Relaxed crystal structures

NaCu6Se4 (R-3m), relaxed in r2SCAN+rVV10:
{"group": "R-3m", "cell": {"a": 4.01, "c": 41.066}, "sites": [["Na", "3a", 0, 0, 0], ["Cu", "6c", 0, 0, 0.148], ["Cu", "6c", 0, 0, 0.2731], ["Cu", "6c", 0, 0, 0.4362], ["Se", "6c", 0, 0, 0.2076], ["Se", "6c", 0, 0, 0.3785]]}

KCu4Se3 (P4/mmm), relaxed in r2SCAN+rVV10:
{"group": "P4/mmm", "cell": {"a": 3.945, "c": 9.753}, "sites": [["K", "1a", 0, 0, 0], ["Cu", "4i", 0, 0.5, 0.338], ["Se", "1b", 0, 0, 0.5], ["Se", "2h", 0.5, 0.5, 0.1964]]}

Cu2TeSe (P4mm), relaxed in r2SCAN+rVV10:
{"group": "P4mm", "cell": {"a": 3.767, "c": 5.782}, "sites": [["Cu", "2c", 0.5, 0, 0], ["Te", "1a", 0, 0, 0.3076], ["Se", "1b", 0.5, 0.5, 0.7411]]}

K3Cu4Se4 (P-6m2), relaxed in r2SCAN+rVV10:
{"group": "P-6m2", "cell": {"a": 8.083, "c": 4.96}, "sites": [["K", "3j", 0.5004, 0.4996, 0], ["Cu", "1f", "2/3", "1/3", 0.5], ["Cu", "3k", 0.1642, 0.8358, 0.5], ["Se", "1d", "1/3", "2/3", 0.5], ["Se", "3k", 0.8327, 0.1673, 0.5]]}

K3Cu4Se4 (Amm2), relaxed in r2SCAN+rVV10:
{"group": "Amm2", "cell": {"a": 4.091, "b": 4.726, "c": 25.988}, "sites": [["K", "2a", 0, 0, 0], ["K", "2a", 0, 0, 0.2834], ["K", "2b", 0.5, 0, 0.1404], ["Cu", "2a", 0, 0, 0.5928], ["Cu", "2a", 0, 0, 0.8692], ["Cu", "2b", 0.5, 0, 0.4541], ["Cu", "2b", 0.5, 0, 0.7306], ["Se", "2a", 0, 0, 0.412], ["Se", "2a", 0, 0, 0.6839], ["Se", "2b", 0.5, 0, 0.5475], ["Se", "2b", 0.5, 0, 0.8192]]}

Cs3Cu4Se4 (Pm), relaxed in r2SCAN+rVV10:
{"group": "Pm", "cell": {"a": 13.4, "b": 4.089, "c": 5.783, "beta": 97.96}, "sites": [["Cs", "1a", 0.145, 0, 0.563], ["Cs", "1b", 0.4374, 0.5, 0.6556], ["Cs", "1a", 0.7257, 0, 0.7482], ["Cu", "1b", 0.0787, 0.5, 0.0429], ["Cu", "1a", 0.3448, 0, 0.1254], ["Cu", "1b", 0.6129, 0.5, 0.2177], ["Cu", "1a", 0.8683, 0, 0.2426], ["Se", "1a", -0.0043, 0, 0.0095], ["Se", "1b", 0.2577, 0.5, 0.0961], ["Se", "1a", 0.5229, 0, 0.1836], ["Se", "1b", 0.7879, 0.5, 0.2933]]}

Cs2Cu3Se3 (Cm), relaxed in r2SCAN+rVV10:
{"group": "Cm", "cell": {"a": 19.648, "b": 4.059, "c": 5.876, "beta": 101.29}, "sites": [["Cs", "2a", 0.103, 0, 0.576], ["Cs", "2a", 0.8116, 0, 0.7108], ["Cu", "2a", 0.5555, 0, 0.0476], ["Cu", "2a", 0.2377, 0, 0.169], ["Cu", "2a", 0.9126, 0, 0.2214], ["Se", "2a", -0.0023, 0, -0.0002], ["Se", "2a", 0.6774, 0, 0.1244], ["Se", "2a", 0.3579, 0, 0.2688]]}

Cs2Cu3Se3 (Cm), relaxed in PBEsol:
{"group": "Cm", "cell": {"a": 19.861, "b": 4.045, "c": 5.867, "beta": 99.68}, "sites": [["Cs", "2a", 0.103, 0, 0.576], ["Cs", "2a", 0.8137, 0, 0.6933], ["Cu", "2a", 0.5574, 0, 0.0537], ["Cu", "2a", 0.2355, 0, 0.1551], ["Cu", "2a", 0.9085, 0, 0.1997], ["Se", "2a", 0.0006, 0, 0.0104], ["Se", "2a", 0.6767, 0, 0.1188], ["Se", "2a", 0.3533, 0, 0.2384]]}

Cs2Cu3Se3 (Cm), relaxed in PBEsol:
{"group": "Cm", "cell": {"a": 13.458, "b": 3.914, "c": 11.488, "beta": 137.59}, "sites": [["Cs", "2a", 0.389, 0, 0.164], ["Cs", "2a", 0.8056, 0, 0.4282], ["Cu", "2a", 0.4841, 0, 0.8832], ["Cu", "2a", 0.1619, 0, 0.7418], ["Cu", "2a", 0.796, 0, 0.7497], ["Se", "2a", 0.0413, 0, 0.0433], ["Se", "2a", 0.6062, 0, 0.798], ["Se", "2a", 0.1942, 0, 0.5687]]}

Cs2Cu3Se3 (Cm), relaxed in r2SCAN+rVV10:
{"group": "Cm", "cell": {"a": 13.52, "b": 3.917, "c": 11.568, "beta": 137.5}, "sites": [["Cs", "2a", 0.389, 0, 0.164], ["Cs", "2a", 0.8071, 0, 0.4224], ["Cu", "2a", 0.4936, 0, 0.8873], ["Cu", "2a", 0.1642, 0, 0.7393], ["Cu", "2a", 0.799, 0, 0.7425], ["Se", "2a", 0.0379, 0, 0.0386], ["Se", "2a", 0.607, 0, 0.7944], ["Se", "2a", 0.1906, 0, 0.5613]]}

KCu2Se2 (C2/m), relaxed in r2SCAN+rVV10:
{"group": "C2/m", "cell": {"a": 17.462, "b": 3.71, "c": 8.7, "beta": 123.18}, "sites": [["K", "4i", 0.1421, 0, 0.5987], ["Cu", "4i", 0.4244, 0, 0.8303], ["Cu", "4i", 0.0576, 0, 0.936], ["Se", "4i", 0.1751, 0, 0.2533], ["Se", "4i", 0.5339, 0, 0.7456]]}

NaCu2Se2 (C2/m), relaxed in r2SCAN+rVV10:
{"group": "C2/m", "cell": {"a": 16.14, "b": 3.669, "c": 7.858, "beta": 116.72}, "sites": [["Na", "4i", 0.2666, 0, 0.2484], ["Cu", "4i", 0.5818, 0, 0.9922], ["Cu", "4i", 0.0402, 0, 0.2014], ["Se", "4i", 0.1144, 0, 0.8393], ["Se", "4i", 0.6402, 0, 0.3315]]}

Na3Cu4Se4 (P2/m), relaxed in PBEsol:
{"group": "P2/m", "cell": {"a": 7.467, "b": 3.784, "c": 7.565, "beta": 93.77}, "sites": [["Na", "1c", 0, 0, 0.5], ["Na", "1e", 0.5, 0.5, 0], ["Na", "1g", 0.5, 0, 0.5], ["Cu", "2n", 0.072, 0.5, 0.8476], ["Cu", "2m", 0.1539, 0, 0.1006], ["Se", "2m", 0.2555, 0, 0.8033], ["Se", "2n", 0.2338, 0.5, 0.2875]]}

Na3Cu4Se4 (P2/m), relaxed in r2SCAN+rVV10:
{"group": "P2/m", "cell": {"a": 7.396, "b": 3.813, "c": 7.538, "beta": 93.53}, "sites": [["Na", "1c", 0, 0, 0.5], ["Na", "1e", 0.5, 0.5, 0], ["Na", "1g", 0.5, 0, 0.5], ["Cu", "2n", 0.0708, 0.5, 0.8445], ["Cu", "2m", 0.1539, 0, 0.106], ["Se", "2m", 0.2567, 0, 0.8057], ["Se", "2n", 0.2367, 0.5, 0.2936]]}
